Relaxed surfaces of Zr6ON (R32)

Miller indices refer to the conventional cell with roughly a = 5.7 Å, c = 31.4 Å. A slab's termination, or an adsorbate's site, needn't be the most stable one. Unless it was free, the lattice is the bulk crystal's, which may come from another functional.

A (2 1 -3 10) slab (14 N, 14 O and 84 Zr atoms), relaxed in r2SCAN with the first 40 atoms held:
112
Lattice="12.3375 0 0 -2.5934 14.7392 0 0 0 26.0365" pbc="T T F"
N 1.591 12.219 11.105
Zr 6.626 10.273 11.208
Zr 0.525 10.251 11.284
O 0.236 3.298 11.371
Zr 3.575 11.205 11.523
Zr 9.744 11.163 11.511
Zr 7.51 7.049 11.737
Zr 1.327 7.15 11.712
Zr 4.48 7.957 12.079
Zr 10.629 7.987 12.055
O 9.509 6.015 12.157
Zr 2.235 3.941 12.285
Zr 8.417 4.012 12.36
N 5.559 11.832 12.423
Zr 5.264 4.889 12.488
Zr 11.453 4.901 12.524
N 4.185 2.907 12.7
Zr 9.219 0.961 12.803
Zr 3.118 0.939 12.879
O 0.236 8.725 12.966
Zr 0 1.851 13.106
Zr 6.169 1.892 13.118
Zr 7.51 12.476 13.332
Zr 1.327 12.577 13.307
Zr -1.709 13.414 13.65
Zr 4.48 13.384 13.674
O 9.509 11.442 13.752
Zr 2.235 9.368 13.88
N 8.153 2.52 14.018
Zr 8.417 9.439 13.955
Zr -0.885 10.328 14.119
Zr 5.264 10.316 14.083
N 4.185 8.334 14.295
Zr 9.219 6.388 14.398
Zr 3.118 6.366 14.474
O 0.236 14.152 14.561
Zr 0 7.278 14.701
Zr 6.169 7.319 14.713
Zr 10.103 3.164 14.926
Zr 3.92 3.265 14.902
Zr -0.329 2.389 7.691
Zr 5.813 2.452 7.721
N 1.548 1.264 7.832
Zr 2.628 3.134 7.928
Zr 8.826 3.167 7.962
Zr -2.033 14.111 8.178
Zr 4.071 14.207 8.165
Zr 9.809 0.326 8.39
Zr 3.595 0.404 8.364
O 10.072 7.335 8.463
Zr -1.223 11.007 8.746
Zr 5.019 10.982 8.684
O 6.963 9.886 8.806
Zr 8.097 11.819 8.947
Zr 1.756 12.046 8.907
Zr -0.359 7.746 9.089
Zr 5.863 7.875 9.229
N 3.132 10.599 9.243
N 5.544 0.997 9.297
Zr 8.857 8.779 9.303
N 1.549 6.706 9.425
Zr 2.756 8.589 9.37
Zr 6.684 4.733 9.719
Zr 0.529 4.764 9.672
O 9.979 12.606 9.8
Zr 9.727 5.747 9.851
Zr 3.558 5.773 9.945
Zr 7.519 1.588 10.202
Zr 1.317 1.689 10.19
Zr 4.436 2.529 10.497
Zr 10.602 2.57 10.466
O 9.53 0.569 10.606
Zr -0.381 13.265 10.727
Zr 5.846 13.3 10.704
N 5.551 6.391 10.789
Zr 2.661 14.222 10.928
Zr 8.868 14.211 10.947
Zr 0.881 4.111 15.239
Zr 7.071 4.09 15.238
O -0.238 2.162 15.327
Zr 4.829 0.022 15.456
Zr 11.035 0.172 15.481
N 8.167 7.948 15.611
Zr 1.745 1.059 15.701
Zr 7.887 1.052 15.667
N 4.232 13.807 15.888
Zr 9.225 11.828 15.995
O 2.853 4.858 16.124
Zr 3.189 11.797 16.148
Zr 6.247 12.855 16.293
Zr -0.063 12.767 16.381
Zr 10.115 8.511 16.5
Zr 3.886 8.702 16.501
Zr 7.084 9.504 16.663
Zr 0.94 9.476 16.819
Zr 10.936 5.563 16.944
Zr 4.857 5.424 17.048
O -0.212 7.581 17.084
Zr 1.686 6.414 17.154
Zr 7.863 6.446 17.226
N 8.223 13.365 17.228
O 2.705 10.234 17.447
Zr 11.843 2.431 17.54
Zr 5.67 2.567 17.522
N 6.808 4.513 17.61
Zr 2.616 3.397 17.793
Zr 8.713 3.413 17.772
Zr -2.219 14.102 17.97
Zr 4.063 14.269 17.987
Zr 3.544 0.274 18.229
Zr 9.716 0.308 18.171
O -0.285 13.441 18.47

A (1 2 -3 11) slab (14 N, 14 O and 84 Zr atoms), relaxed in r2SCAN with the first 44 atoms held:
112
Lattice="13.5724 0 0 5.8935 13.7563 0 0 0 25.6751" pbc="T T F"
N 6.161 4.338 10.797
Zr 13.508 9.654 10.833
Zr 10.733 11.385 11.022
O 12.18 2.923 11.069
Zr 5.932 8.343 11.185
Zr 16.734 9.878 11.22
Zr 11.906 6.915 11.44
O 3.75 7.697 11.444
Zr 4.426 5.515 11.602
Zr 9.089 8.439 11.563
N 9.768 6.281 11.716
Zr 15.153 7.121 11.786
Zr 10.411 4.135 11.872
Zr 7.608 5.638 11.962
Zr 2.787 2.607 12.16
Zr 13.545 4.24 12.316
Zr 8.793 1.207 12.387
N 7.34 9.648 12.351
Zr 6.019 2.938 12.575
O 13.358 8.232 12.622
Zr 7.11 13.653 12.739
Zr 12.019 1.432 12.774
Zr 13.084 12.224 12.994
O 18.501 13.007 12.998
Zr 10.268 13.749 13.117
Zr 5.605 10.824 13.156
N 10.947 11.591 13.269
Zr 16.332 12.431 13.34
Zr 11.589 9.445 13.425
Zr 8.787 10.948 13.515
Zr 3.965 7.917 13.714
N 2.625 1.201 13.904
Zr 9.972 6.517 13.94
Zr 14.724 9.55 13.87
Zr 7.197 8.248 14.128
O 14.537 13.542 14.176
Zr 2.396 5.206 14.292
Zr 13.198 6.741 14.327
Zr 8.369 3.778 14.547
O 13.787 4.56 14.551
Zr 14.462 2.378 14.709
Zr 5.553 5.302 14.67
N 6.232 3.145 14.823
Zr 11.617 3.984 14.893
Zr 5.109 0.569 7.738
Zr 2.316 1.864 7.835
Zr 17.075 12.939 7.947
Zr 8.369 0.587 8.076
Zr 9.399 11.616 8.131
O 15.671 6.235 8.213
O 7.22 10.876 8.194
N 13.4 9.485 8.438
Zr 15.435 10.163 8.413
Zr 6.613 13.033 8.406
Zr 12.608 11.666 8.487
Zr 7.873 8.769 8.64
Zr 14.04 7.373 8.729
Zr 5.09 10.402 8.72
Zr 11.224 9.029 8.827
Zr 6.336 5.821 9.193
Zr 3.499 7.442 9.198
N 9.576 7.889 9.252
N 10.855 12.81 9.277
Zr 12.423 4.476 9.468
Zr 2.039 4.608 9.525
Zr 9.532 5.879 9.532
O 16.883 11.403 9.568
Zr 4.721 2.997 9.691
Zr 10.734 1.564 9.899
O 2.571 2.399 9.948
Zr 7.886 3.131 10.043
Zr 3.199 0.189 10.142
N 8.591 0.997 10.162
Zr 14.003 1.87 10.255
Zr 15.113 12.578 10.359
Zr 6.407 0.345 10.467
Zr 7.482 11.051 10.627
Zr 18.258 12.689 10.791
Zr 6.892 0.993 14.955
Zr 4.059 2.537 15.074
Zr 18.731 13.23 15.233
Zr 10.023 1.133 15.365
N 3.773 6.529 15.462
Zr 11.207 11.853 15.494
Zr 8.35 13.538 15.598
O 9.803 5.109 15.712
Zr 14.478 12.101 15.918
Zr 17.149 10.499 15.955
Zr 9.483 9.047 16.108
Zr 15.582 7.696 16.198
O 14.87 9.842 16.189
Zr 6.731 10.596 16.337
Zr 8.08 6.342 16.489
Zr 5.22 7.77 16.539
N 7.35 8.429 16.49
Zr 12.687 9.465 16.45
Zr 14.037 4.83 16.777
Zr 11.24 6.412 16.823
Zr 6.455 3.332 17.017
Zr 3.573 5.062 17.104
N 18.496 11.818 17.084
Zr 12.464 1.957 17.219
O 10.823 10.359 17.198
Zr 9.695 3.587 17.303
Zr 4.757 0.626 17.367
Zr 2.067 2.147 17.637
O 10.222 1.523 17.746
Zr 16.9 13.157 17.686
Zr 8.114 0.794 17.794
Zr 9.359 11.769 17.942
N 2.656 0.052 17.961
Zr 6.456 13.109 18.051
